Relaxed structures: AuRe on amorphous SiO2

The learned potential PET-MAD made the oxide and the electrode by melting and quenching. DFT then relaxed the atoms toward forces of 0.1 eV/Å.

A periodic stack of oxide and electrode (Au39O68Re38Si34), relaxed in r2SCAN:
179
Lattice="10.5 0 0 0 10.5 0 0 0 26.5739" pbc="T T T"
O 1.581 3.346 0.004
Si 5.183 1.252 0.056
Si 2.042 7.455 0.161
O 6.305 7.875 0.187
O 3.767 1.949 0.348
O 1.572 5.906 0.316
Si 4.835 8.609 0.343
O 8.797 8.989 0.395
O 8.101 3.332 0.6
Si 2.559 2.708 1.097
Si 7.687 8.039 1.059
O 6.252 1.526 1.231
O 1.648 8.442 1.39
O 8.468 6.669 1.531
Si 7.611 2.236 1.755
O 1.602 1.71 1.924
O 4.484 8.75 1.904
O 8.712 1.082 2.123
O 3.189 3.786 2.142
O 7.158 8.71 2.423
Si 1.386 9.005 2.912
O 10.312 9.511 2.906
Si 5.645 8.875 2.979
Si 8.769 6.295 3.075
O 7.222 2.906 3.195
Si 9.389 0.282 3.395
Si 1.545 1.35 3.505
O 9.95 5.211 3.549
O 2.166 10.325 3.507
O 5.654 10.328 3.656
Si 3.326 3.76 3.763
O 7.381 5.829 3.79
O 1.967 7.772 3.812
O 0.009 1.29 4.044
O 5.332 7.656 3.963
O 9.427 7.419 4.119
O 4.824 3.359 4.194
O 2.357 2.534 4.287
O 3.013 5.261 4.309
O 8.214 10.389 4.484
Si 6.325 2.921 4.556
Si 10.116 6.153 4.947
Si 2.5 6.691 4.902
Si 6.638 10.49 4.943
O 6.37 1.52 5.397
Si 7.372 5.564 5.405
O 6.922 4.021 5.603
O 1.064 6.294 5.633
Si 5.298 7.726 5.565
O 3.703 7.351 5.843
O 6.025 9.221 5.88
O 8.911 5.709 5.974
O 6.304 6.569 6.115
Au 3.229 2.387 7.82
Au 8.902 0.623 7.948
Au 7.747 3.38 8.079
Au 3.571 9.986 8.217
Au 1.106 8.521 8.334
Au 0.535 3.303 8.426
Au 6.361 9.721 8.366
Au 8.807 8.323 8.547
Au 5.091 4.361 8.565
Re 1.138 0.671 8.794
Au 1.733 5.838 8.843
Au 9.403 5.578 8.854
Au 6.645 6.587 9.282
Au 5.616 1.659 9.59
Re 8.926 2.236 10.109
Re 3.11 3.491 10.264
Au 3.953 6.338 10.346
Re 3.006 0.992 10.36
Re 10.344 9.861 10.49
Re 7.772 10.455 10.521
Re 0.152 7.209 10.686
Re 7.861 4.56 10.811
Re 0.739 2.096 10.933
Au 2.624 8.641 10.905
Au 5.434 8.807 10.931
Re 8.144 7.965 11.239
Re 5.412 3.985 11.396
Re 1.233 4.723 11.381
Re 7.113 2.149 11.909
Re 6.104 6.352 12.149
Re 1.625 0.223 12.407
Au 4.651 0.488 12.466
Re 9.463 0.726 12.534
Re 9.485 3.452 12.517
Re 9.51 5.928 12.609
Re 3.51 5.163 12.797
Re 2.679 2.709 12.869
Re 1.411 7.09 12.914
Re 9.924 8.787 12.94
Re 7.275 9.912 12.976
Au 4.022 8.267 13.431
Re 7.276 4.588 13.555
Re 5.124 2.904 13.736
Re 1.063 4.694 13.975
Re 7.725 7.427 13.952
Au 0.497 1.92 14.444
Re 7.799 1.985 14.354
Re 5.283 6.109 14.628
Au 1.543 9.142 14.849
Re 5.865 0.579 14.884
Au 3.107 0.965 14.94
Re 10.149 6.957 14.931
Re 2.742 6.406 15.107
Re 3.365 3.987 15.233
Re 9.261 4.237 15.265
Re 6.076 8.59 15.286
Au 8.92 9.713 15.269
Re 6.299 3.708 15.844
Re 7.56 5.884 16.037
Re 0.87 5.194 16.49
Au 9.241 1.777 16.607
Au 1.603 2.56 16.953
Au 4.489 7.307 17.135
Au 4.177 10.067 17.164
Au 4.368 2.328 17.297
Au 1.791 7.652 17.429
Au 6.852 10.35 17.368
Au 1.526 10.365 17.446
Au 9.649 7.075 17.719
Au 3.371 4.917 17.884
Au 9.446 9.814 18.041
Au 8.977 4.366 18.068
Au 7.075 7.75 18.057
Au 6.956 2.437 18.196
Au 6.168 5.114 18.243
Au 10.389 1.794 19.01
Au 0.99 4.393 19.101
O 3.109 9.663 20.419
O 3.133 2.021 20.593
O 4.435 4.516 20.624
O 7.645 0.385 20.723
O 4.793 7.272 20.754
O 9.745 9.052 20.891
Si 2.744 0.571 21.215
O 5.602 2.235 21.198
Si 4.301 8.794 21.154
O 5.402 10.004 21.22
Si 4.19 3.041 21.319
O 1.136 0.527 21.403
Si 6.3 0.831 21.537
Si 4.713 5.836 21.577
Si 8.397 9.721 21.573
Si 0.171 9.884 21.989
O 7.331 8.674 22.225
O 6.017 5.367 22.498
O 3.432 5.896 22.586
O 9.335 0.014 22.697
O 3.507 0.571 22.683
O 3.74 8.519 22.657
O 3.643 3.351 22.835
O 0.964 8.96 23.034
O 6.868 1.052 23.053
Si 3.896 9.794 23.634
Si 3.366 4.717 23.709
Si 6.731 8.579 23.752
O 5.481 9.629 24.057
Si 6.08 5.581 24.154
O 6.072 7.189 24.162
Si 7.219 1.585 24.532
O 8.22 2.857 24.522
O 1.947 4.78 24.484
O 8.113 8.727 24.568
Si 1.214 9.223 24.612
O 4.665 4.953 24.695
O 2.721 9.852 24.767
O 7.315 5.097 25.12
O 10.465 10.069 25.22
O 5.793 1.883 25.26
O 1.211 7.833 25.398
O 8.001 0.565 25.52
Si 8.905 9.741 25.541
Si 8.422 3.991 25.675
O 9.953 4.604 25.667
Si 1.088 4.701 25.882
O 3.633 7.675 26.356
O 4.94 10.158 26.462

A periodic stack of oxide and electrode (Au39O68Re38Si34), relaxed in r2SCAN:
179
Lattice="10.5 0 0 0 10.5 0 0 0 27.4339" pbc="T T T"
O 4.087 0.607 0.178
O 3.118 4.194 0.664
O 5.702 9.114 0.924
O 10.452 8.117 1.092
Si 7.107 8.337 1.051
Si 0.95 6.858 1.272
O 8.246 9.427 1.387
Si 4.685 10.273 1.397
O 0.123 5.476 1.49
O 10.487 0.16 1.925
O 2.119 1.919 1.926
Si 9.719 9.239 2.021
O 3.418 9.469 2.021
Si 2.857 3.385 2.069
O 6.963 7.187 2.222
O 5.427 0.879 2.331
O 10.308 2.873 2.39
O 1.866 7.328 2.539
Si 0.67 1.483 2.572
Si 0.277 4.404 2.701
O 4.228 3.128 2.878
O 4.394 7.118 2.892
O 1.878 4.293 2.999
Si 3.158 8.181 2.966
Si 5.875 7.512 3.373
Si 4.975 1.849 3.536
O 9.485 8.688 3.538
O 5.985 9.149 3.679
O 9.996 5.133 3.878
O 0.896 1.009 4.126
O 6.189 2.482 4.419
O 4.052 0.948 4.514
O 3.055 8.83 4.45
O 8.92 2.507 4.597
O 7.658 4.759 5.032
O 6.136 7.188 4.972
Si 7.468 3.123 5.111
Si 9.257 8.552 5.143
Si 9.193 5.36 5.243
Si 6.257 8.831 5.279
Si 3.623 10.1 5.304
Si 0.787 0.386 5.622
O 9.293 6.961 5.566
O 7.798 9.146 5.66
O 10.397 9.526 5.774
O 5.01 9.552 6.061
O 2.3 0.058 6.155
Si 9.493 2.713 6.15
O 9.931 4.303 6.297
O 0.079 1.584 6.509
Au 4.128 5.462 6.609
O 7.894 2.673 6.68
Au 2.292 4.216 8.225
Au 3.287 1.678 8.365
Au 5.107 4.199 8.79
Au 4.216 6.932 8.886
Au 4.573 9.74 9.01
Au 7.524 10.076 8.998
Au 1.466 7.64 9.059
Au 8.088 2.268 9.212
Au 10.428 5.242 9.198
Au 0.454 2.317 9.402
Au 7.684 5.23 9.352
Au 9.305 7.901 9.626
Au 1.72 10.339 9.691
Au 5.491 1.647 9.972
Au 6.557 7.694 10.111
Au 2.512 5.554 10.666
Re 9.678 10.499 10.733
Au 3.063 2.85 10.878
Re 3.237 8.439 11.061
Au 9.162 3.701 11.278
Au 6.028 4.101 11.393
Re 7.555 0.98 11.601
Re 10.26 6.384 11.774
Re 5.506 9.723 11.837
Re 0.653 1.659 12.141
Re 4.86 6.809 12.11
Re 8.088 8.927 12.144
Re 3.056 0.39 12.203
Re 0.846 9.206 12.222
Re 7.673 6.293 12.371
Re 0.967 4.262 12.72
Re 5.079 1.902 12.892
Re 3.768 4.596 13.01
Re 1.879 6.93 12.954
Re 9.507 0.238 13.505
Re 7.853 2.601 13.467
Re 3.676 8.864 13.657
Re 2.643 2.491 13.755
Re 9.247 4.855 13.794
Re 6.326 7.95 13.844
Re 9.64 7.908 13.796
Re 6.217 4.907 13.958
Re 6.609 0.13 14.073
Re 1.53 0.094 14.364
Re 10.476 2.57 14.644
Re 4.149 6.422 14.711
Re 4.119 0.554 14.947
Re 1.828 5.045 15.009
Re 5.973 2.721 15.229
Re 1.763 7.888 15.318
Re 8.414 1.098 15.643
Re 10.318 9.51 15.799
Re 8.287 3.643 15.893
Re 4.867 8.677 15.886
Re 3.91 4.021 16.03
Au 9.838 6.263 15.993
Au 7.716 8.837 15.996
Re 2.093 2.341 16.133
Au 6.742 6.177 16.261
Au 5.962 0.527 17.049
Re 3.203 6.803 16.978
Au 2.253 10.207 17.039
Au 10.273 2.25 17.473
Au 1.117 4.731 17.705
Au 6.109 3.851 17.816
Au 0.746 7.764 17.977
Au 3.849 2.027 18.202
Au 8.758 4.62 18.349
Au 9.625 10.099 18.331
Au 5.621 7.425 18.426
Au 8.499 7.399 18.387
Au 7.849 1.815 18.603
Au 3.724 4.782 18.773
Au 4.237 9.851 18.887
Au 7.051 9.709 19.215
Au 3.066 7.397 19.547
O 0.694 3.525 20.29
O 2.927 2.461 21.231
O 6.542 6.008 21.201
O 5.423 1.24 21.287
O 0.78 0.929 21.422
Si 1.331 2.451 21.399
O 9.034 4.622 21.404
Si 0.144 4.491 21.526
O 0.555 8.647 21.464
Si 4.407 2.441 21.832
O 5.102 3.878 21.777
O 0.727 5.985 21.827
Si 7.998 5.754 21.948
O 8.874 7.105 22.071
Si 10.479 7.354 22.279
Si 0.688 10.065 22.289
Si 5.762 5.192 22.429
O 0.776 3.429 22.618
Si 5.4 0.56 22.787
O 4.662 9.622 22.898
O 7.205 5.068 23.243
O 2.032 9.944 23.193
O 9.818 10.064 23.194
O 4.369 1.762 23.331
O 4.632 5.86 23.342
O 6.779 0.613 23.625
O 0.137 7.73 23.88
Si 3.376 9.396 23.895
O 3.264 7.836 24.303
Si 9.682 8.959 24.406
O 8.241 8.255 24.631
O 0.429 1.851 24.692
Si 4.316 6.669 24.711
O 5.71 7.367 25.169
O 3.702 10.225 25.231
Si 6.876 0.76 25.252
O 8.348 1.338 25.647
Si 6.986 8.225 25.655
O 10.1 9.882 25.697
Si 9.95 1.023 25.755
O 5.59 1.614 25.765
O 3.679 5.641 25.807
O 2.878 2.108 25.905
Si 1.321 2.533 25.926
O 6.638 9.788 25.878
Si 4.077 1.043 26.079
O 1.417 4.152 26.118
Si 2.535 5.111 26.856
O 0.287 1.749 27
O 7.43 7.606 27.084
O 1.88 6.498 27.42

A periodic stack of oxide and electrode (Au39O68Re38Si34), relaxed in r2SCAN:
179
Lattice="10.5 0 0 0 10.5 0 0 0 27.7172" pbc="T T T"
Si 2.641 5.668 0.1
Si 1.371 9.88 0.431
O 0.256 2.378 0.545
O 1.061 5.828 0.488
Si 0.033 7.094 0.495
O 0.847 8.429 0.861
O 5.976 8.737 1.098
O 3.46 4.87 1.271
Si 3.628 3.245 1.427
O 9.327 6.982 1.558
O 1.384 0.339 1.733
Si 0.932 1.89 1.952
O 4.89 2.657 2.236
O 2.277 2.753 2.177
O 6.721 0.618 2.313
Si 6.454 9.487 2.436
Si 8.951 7.522 3.032
O 7.81 8.71 2.981
Si 5.989 1.859 3.114
O 10.367 2.057 3.166
O 5.071 9.368 3.294
O 6.911 3.041 3.729
O 8.422 6.221 3.83
O 10.379 7.903 3.765
O 2.857 0.519 4.283
O 5.348 1.124 4.425
Si 4.359 10.335 4.38
O 10.138 4.214 4.64
Si 10.093 2.578 4.694
O 4.208 5.141 4.991
O 1.869 6.267 5.023
Si 9.114 5.42 5.061
Si 0.646 7.356 5.106
Si 7.263 3.276 5.308
O 8.609 2.264 5.382
O 0.794 1.867 5.542
O 4.209 9.337 5.632
Si 2.31 1.277 5.657
O 7.847 4.72 5.771
O 1.316 8.666 5.772
O 3.318 2.533 5.884
O 9.963 6.533 5.909
Si 4.262 3.841 6.048
Si 3.172 6.023 6
O 5.818 3.271 6.125
Si 2.801 9.013 6.405
O 2.41 0.105 6.817
O 3.275 7.446 6.827
O 3.404 4.806 7.13
Au 9.409 3.03 8.261
Au 9.736 0.261 8.458
Au 10.096 8.017 8.636
Au 6.974 0.021 8.843
Au 6.577 2.797 8.848
Au 7.338 7.844 8.988
Au 7.972 5.218 9.179
Au 3.811 2.401 9.305
Au 4.168 10.198 9.434
Au 4.521 7.515 9.603
Au 1.078 2.104 9.803
Au 5.036 4.909 9.823
Au 1.437 9.884 10.096
Au 1.759 7.18 10.173
Au 2.246 4.563 10.291
Au 8.63 1.764 10.601
Au 9.938 4.189 10.878
Re 9.162 9.546 10.868
Re 9.316 6.919 11.007
Au 5.812 1.381 11.18
Au 6.237 9.198 11.288
Re 6.796 6.484 11.421
Re 7.009 3.923 11.615
Re 2.877 1.11 11.859
Au 3.401 8.862 11.935
Au 4.202 3.431 12.123
Re 0.107 0.641 12.309
Re 3.702 6.125 12.353
Re 0.83 5.845 12.508
Re 0.383 8.485 12.55
Re 1.411 3.037 12.651
Re 7.906 0.259 12.862
Re 8.643 5.419 13.117
Re 8.323 8.133 13.12
Re 9.046 2.716 13.181
Re 4.955 0.116 13.499
Re 5.526 7.77 13.499
Re 5.905 5.131 13.567
Re 6.342 2.398 13.71
Re 2.078 10.134 13.983
Re 2.483 7.477 14.126
Re 2.884 4.634 14.292
Re 3.232 1.973 14.387
Re 9.906 9.806 14.532
Re 10.34 7.04 14.643
Re 0.531 1.706 14.738
Re 0.167 4.436 14.709
Re 7.357 6.751 15.055
Re 6.955 9.464 15.063
Re 7.941 3.903 15.231
Re 8.274 1.268 15.301
Re 5.046 3.53 15.555
Re 4.152 9.087 15.582
Au 4.561 6.344 15.699
Re 5.271 0.899 15.847
Re 1.819 5.995 16.163
Re 1.232 8.719 16.169
Re 1.82 3.167 16.427
Re 2.615 0.434 16.453
Re 9.758 2.91 16.766
Au 9.409 5.665 16.841
Au 8.965 8.361 16.797
Au 10.169 0.251 17.216
Au 6.16 8.032 17.388
Au 6.884 2.536 17.493
Au 6.503 5.21 17.498
Au 7.39 10.445 17.796
Au 4.067 2.32 18.015
Au 3.187 7.737 18.022
Au 3.679 4.977 18.156
Au 4.531 10.13 18.313
Au 0.954 4.612 18.625
Au 0.497 7.418 18.555
Au 1.38 1.79 18.678
Au 8.68 4.122 18.999
Au 8.145 6.908 19.128
Au 5.309 6.716 19.605
O 7.687 1.67 20.496
O 10.121 0.012 21.032
O 10.072 2.646 21.134
Si 9.151 1.311 21.254
O 0.211 7.759 21.354
O 0.777 5.059 21.707
O 5.716 0.37 21.77
Si 6.862 1.515 21.938
Si 10.4 9.229 22.031
Si 0.059 3.686 22.264
Si 0.765 6.568 22.351
O 8.315 1.15 22.669
O 8.991 9.047 22.763
O 6.19 2.638 22.927
O 2.227 7.08 22.855
O 3.864 9.192 22.911
O 1.189 9.475 23.023
Si 5.145 10.143 23.129
O 1.04 2.825 23.234
O 9.3 4.161 23.197
Si 2.481 8.564 23.497
O 10.277 6.515 23.649
O 6.457 9.369 23.662
Si 8.032 9.233 24.025
O 4.725 0.842 24.151
Si 5.605 2.198 24.403
Si 9.723 5.182 24.405
Si 0.951 2.977 24.849
O 8.111 7.862 24.821
O 8.564 10.42 24.981
O 4.752 3.353 25.138
O 0.512 4.517 25.143
O 2.597 8.432 25.113
O 6.779 1.808 25.428
O 8.521 5.452 25.446
O 2.347 2.515 25.47
O 10.329 2.085 25.564
Si 7.676 0.665 26.106
Si 8.381 6.947 26.083
Si 3.517 3.351 26.186
O 4.929 8.504 26.314
O 2.959 4.839 26.457
Si 3.346 8.447 26.557
O 9.815 7.248 26.772
O 6.887 9.983 26.826
Si 10.157 1.486 27.048
O 0.352 0.028 27.077
O 7.146 7.239 27.08
O 8.569 1.359 27.25
Si 6.242 8.586 27.245
O 2.815 9.709 27.431
O 3.142 7.152 27.493
O 3.82 2.666 27.625

A periodic stack of oxide and electrode (Au39O68Re38Si34), relaxed in r2SCAN:
179
Lattice="10.5 0 0 0 10.5 0 0 0 26.8004" pbc="T T T"
Si 1.468 2.564 0.004
O 3.558 9.025 0.044
Si 7.448 4.313 0.157
O 6.148 5.256 0.266
O 0.057 3.035 0.652
Si 4.663 5.692 0.722
O 8.762 5.021 0.769
O 8.25 9.211 0.848
O 7.245 2.933 0.979
O 2.607 2.453 1.104
O 0.795 5.509 1.263
Si 10.114 4.405 1.393
O 4.654 7.114 1.511
Si 3.573 8.33 1.526
O 4.063 4.561 1.695
O 5.006 2.065 1.943
O 2.116 7.728 1.877
Si 3.721 3.039 2.096
O 9.989 7.615 2.137
Si 9.152 8.992 2.164
Si 6.506 2.496 2.344
Si 0.88 6.792 2.259
O 10.215 10.189 2.354
O 3.917 9.45 2.627
O 9.905 4.149 2.986
O 7.369 1.354 3.114
O 1.04 1.642 3.36
O 6.336 3.751 3.382
O 8.128 9.105 3.415
O 3.195 3.058 3.624
O 7.502 6.561 3.565
O 1 6.129 3.749
Si 0.204 0.323 3.752
Si 7.183 8.064 4.172
Si 4.448 9.58 4.155
Si 0.134 4.845 4.267
O 5.672 8.521 4.269
Si 1.942 2.453 4.437
O 4.906 0.594 4.456
Si 8.011 1.353 4.621
O 9.466 0.757 4.688
O 1.021 9.809 4.685
Si 6.609 3.644 4.98
O 1.067 3.732 4.999
O 8.052 2.9 5.116
Si 7.99 6.071 5.068
O 9.455 5.437 5.223
O 3.355 9.26 5.288
O 2.34 1.379 5.583
O 6.8 5.112 5.611
O 7.067 0.604 5.73
O 7.789 7.604 5.661
O 5.506 2.774 5.754
Si 5.468 1.132 5.908
Si 2.125 10.21 5.872
O 4.788 0.621 7.213
Au 2.43 7.032 7.673
Au 8.339 0.121 7.788
Au 10.218 7.56 7.847
Au 1.74 3.662 7.863
Au 9.493 3.898 8.03
Au 1.703 9.745 8.148
Au 6.874 4.943 8.228
Au 7.493 7.731 8.177
Au 0.097 1.426 8.789
Au 3.47 1.713 8.783
Au 4.836 7.255 8.926
Au 5.943 9.831 9.107
Au 3.889 4.647 9.347
Re 0.846 5.628 9.412
Re 8.932 5.89 9.8
Re 9.608 9.366 9.757
Au 7.874 3.235 10.37
Re 2.38 7.503 10.359
Re 7.981 0.541 10.553
Re 1.772 2.761 10.597
Au 3.709 10.041 10.59
Au 5.526 1.736 10.715
Au 6.121 5.442 10.819
Re 7.793 7.994 10.913
Re 1.122 9.565 11.15
Re 10.229 4.21 11.357
Re 10.08 1.642 11.519
Re 2.081 5.31 11.51
Re 10.478 7.324 11.664
Au 4.943 7.684 11.764
Au 4.024 3.543 12.048
Re 6.368 9.971 12.22
Re 8.362 5.859 12.394
Re 9.124 9.641 12.444
Re 2.263 0.95 12.475
Re 6.708 3.753 12.925
Re 1.407 3.159 13.226
Re 7.587 1.341 13.302
Au 2.628 7.291 13.271
Re 4.012 9.744 13.44
Re 0.329 5.438 13.598
Re 7.201 8.022 13.617
Re 4.893 1.625 13.691
Au 4.754 5.609 13.694
Re 0.957 9.386 13.795
Re 9.102 3.62 13.949
Re 10.395 1.24 14.006
Re 9.579 7.473 14.187
Re 7.378 5.535 14.807
Re 8.799 9.903 15.016
Re 6.214 10.176 14.986
Re 2.455 0.905 15.063
Au 3.323 3.619 15.115
Re 4.975 7.929 15.166
Re 6.519 3.041 15.271
Au 1.994 6.056 15.686
Re 2.679 8.918 15.671
Re 8.544 1.775 15.844
Re 9.566 5.529 15.929
Au 0.652 3.111 15.976
Re 0.281 8.293 16.363
Re 0.438 0.149 16.481
Au 4.655 1.504 16.51
Au 7.368 7.7 16.451
Au 5.334 5.232 16.615
Au 7.872 4.057 17.501
Au 3.914 7.363 17.633
Au 5.649 9.585 17.659
Au 2.841 4.621 17.844
Au 8.493 9.799 17.913
Au 2.97 10.401 17.924
Au 6.883 1.554 18.105
Au 9.805 1.882 18.271
Au 0.089 4.592 18.299
Au 9.23 7.058 18.326
Au 1.434 7.089 18.598
Au 0.55 9.841 19.021
O 5.022 4.182 19.831
O 2.724 2.51 20.849
O 7.601 3.468 20.79
Si 3.831 3.766 20.928
O 10.437 3.564 20.95
Si 6.182 4.263 21.036
O 2.546 4.809 21.194
Si 1.519 3.519 21.445
O 6.561 5.801 21.408
O 9.165 1.342 21.456
Si 8.985 2.959 21.515
O 0.12 9.513 21.481
O 8.684 7.371 21.551
O 5.038 3.658 22.091
Si 9.726 8.357 22.291
Si 9.854 0.224 22.378
Si 7.433 6.721 22.405
O 1.342 3.22 23.024
O 8.877 9.579 23.031
O 8.724 3.316 23.058
O 6.614 7.947 23.081
O 0.096 7.505 23.352
O 0.203 0.877 23.586
O 8.048 5.812 23.586
O 2.311 5.388 23.95
Si 8.702 4.464 24.187
Si 1.273 4.204 24.29
Si 6.237 8.765 24.425
O 4.874 9.711 24.368
O 3.208 7.74 24.495
O 10.252 4.703 24.571
Si 0.312 7.895 24.926
O 1.055 9.332 24.965
Si 0.425 0.303 25.102
Si 2.643 6.391 25.154
O 7.336 9.649 25.161
O 7.791 3.971 25.413
Si 4.178 8.643 25.405
O 5.583 7.769 25.561
O 9.368 8.044 25.629
O 1.862 3.615 25.655
O 1.191 6.835 25.749
O 9.524 0.207 25.889
O 1.392 1.171 26.013
Si 8.601 9.402 26.092
O 3.646 5.822 26.263

A periodic stack of oxide and electrode (Au39O68Re38Si34), relaxed in r2SCAN:
179
Lattice="10.5 0 0 0 10.5 0 0 0 27.5672" pbc="T T T"
O 5.754 4.866 0.081
Si 0.836 6.541 0.242
O 1.379 2.245 0.402
Si 0.471 3.608 0.542
O 7.408 10.325 0.544
O 4.598 8.649 0.616
O 1.096 5.058 0.861
O 0.893 10.173 0.877
O 0.35 7.601 1.38
Si 5.659 5.658 1.47
O 6.9 6.773 1.589
O 9.88 3.419 1.742
O 4.181 6.294 1.657
Si 4 7.907 1.909
Si 1.018 8.969 1.96
Si 7.538 0.187 2.086
O 6.426 1.411 2.204
O 2.545 8.517 2.256
O 9.036 0.717 2.439
O 6.242 4.881 2.827
O 8.921 5.542 3.049
Si 7.4 6.076 3.004
O 7.252 9.456 3.128
Si 9.694 4.128 3.182
O 4.894 8.176 3.203
O 0.305 9.535 3.33
Si 5.621 1.632 3.558
Si 10.088 0.469 3.657
O 0.796 1.583 3.846
O 4.23 2.415 3.882
O 0.653 4.213 3.935
Si 6.245 8.481 4
O 5.25 0.142 4.079
O 8.806 3.202 4.163
O 7.129 7.115 4.209
O 6.65 2.192 4.666
Si 0.988 2.893 4.831
O 9.186 0.706 5.027
Si 3.788 2.232 5.468
Si 8.989 2.278 5.493
O 2.405 3.008 5.585
O 5.68 8.793 5.553
Si 5.12 10.306 5.672
O 3.703 0.636 5.94
O 10.435 2.751 6.067
Si 6.403 2.139 6.271
O 4.96 2.903 6.434
O 6.171 0.578 6.659
O 7.905 2.578 6.701
Au 2.105 3.737 8.5
Au 1.792 6.45 8.535
Au 9.52 6.065 8.738
Au 1.549 9.185 8.727
Au 6.901 5.265 8.811
Au 9.19 8.813 8.824
Au 10.023 0.964 8.97
Au 4.131 8.137 9.075
Au 4.824 2.499 9.452
Au 2.337 1.23 9.571
Au 7.714 2.439 9.556
Au 4.21 5.331 9.606
Au 6.772 7.809 9.946
Re 0.315 3.163 10.424
Au 5.334 10.242 10.426
Re 8.638 4.604 10.986
Re 0.578 5.72 10.972
Re 0.12 9.672 10.96
Re 2.652 7.074 11.109
Re 6.086 4.193 11.203
Re 9.067 7.389 11.362
Re 2.614 3.694 11.473
Re 2.704 9.643 11.48
Re 7.947 9.838 11.633
Re 9.121 1.652 11.823
Re 6.365 1.812 11.926
Re 3.893 1.512 11.97
Re 1.198 1.161 12.146
Re 4.41 5.821 12.378
Re 5.577 8.386 12.41
Re 7.085 6.205 12.498
Re 0.67 7.973 12.926
Re 0.21 3.459 13.019
Re 7.963 3.565 13.187
Re 1.887 5.466 13.27
Re 9.695 5.773 13.305
Re 10.076 10.188 13.5
Re 3.201 7.912 13.569
Re 8.038 8.464 13.732
Re 5.496 3.823 13.83
Re 2.958 0.065 13.866
Re 7.434 0.499 13.92
Re 2.77 2.969 13.982
Re 5.035 1.392 14.395
Re 5.604 6.782 14.56
Re 9.273 2.022 14.684
Re 5.374 9.276 14.747
Re 3.677 5.21 15.045
Re 7.71 5.5 15.006
Re 1.169 1.409 15.122
Au 1.327 9.012 15.409
Au 0.922 4.335 15.602
Au 9.862 7.104 15.593
Re 7.176 3.17 15.7
Au 9.105 9.941 16.11
Re 4.438 3.048 16.176
Au 3.632 7.685 16.391
Au 7.188 7.958 16.526
Au 3.579 0.19 16.563
Au 6.491 0.474 16.733
Au 5.753 5.423 17.022
Au 9.277 4.762 17.182
Au 9.428 2.009 17.43
Au 1.23 6.369 17.47
Au 2.022 2.608 17.564
Au 0.921 0.089 17.718
Au 3.394 4.878 18.281
Au 9.936 8.284 18.41
Au 7.162 3.494 18.479
Au 2.409 8.525 18.741
Au 4.571 2.365 18.802
Au 7.608 6.274 18.86
Au 4.897 7.29 18.932
Au 7.264 8.916 19.116
Au 4.664 10.082 19.069
Au 7.003 1.05 19.476
Au 9.54 0.173 19.814
O 8.929 4.778 20.472
O 0.965 3.523 20.716
O 0.767 6.215 20.716
Si 0.012 4.793 21.037
O 2.068 1.064 21.602
O 2.045 8.651 21.667
Si 1.444 7.123 21.943
Si 1.188 2.433 21.96
Si 8.372 5.068 22.044
O 10.204 1.859 22.239
O 8.161 6.655 22.174
Si 9.473 0.248 22.279
O 8.808 9.136 22.251
Si 1.833 10.139 22.423
O 7.066 4.277 22.543
O 2.591 6.075 22.463
O 9.895 4.714 22.592
O 8.078 0.814 22.94
O 0.199 7.339 22.929
O 1.994 3.433 23.049
Si 9.12 7.733 22.954
O 0.342 10.156 23.033
O 4.462 4.293 23.28
Si 2.896 4.766 23.414
Si 5.975 3.884 23.716
O 2.82 10.275 23.699
O 6.208 2.299 24.024
Si 7.603 1.49 24.291
O 8.738 7.492 24.506
O 8.776 2.525 24.772
O 2.623 5.449 24.898
O 2.071 8.204 25.03
O 6.318 4.677 25.072
Si 2.509 9.784 25.204
O 7.503 0.432 25.522
Si 2.799 6.877 25.666
O 4.372 7.239 25.843
O 1.463 0.263 25.991
O 3.899 9.841 26.023
Si 8.907 7.218 26.074
O 6.336 8.798 26.235
Si 9.095 2.694 26.337
Si 6.95 4.752 26.549
O 7.851 6.092 26.573
O 10.328 6.615 26.558
Si 4.802 8.623 26.583
Si 7.568 9.75 26.625
O 10.266 3.76 26.653
O 8.818 8.722 26.701
O 9.699 1.287 26.975
O 7.744 3.377 26.957
O 2.285 6.891 27.205
Si 0.751 0.847 27.337
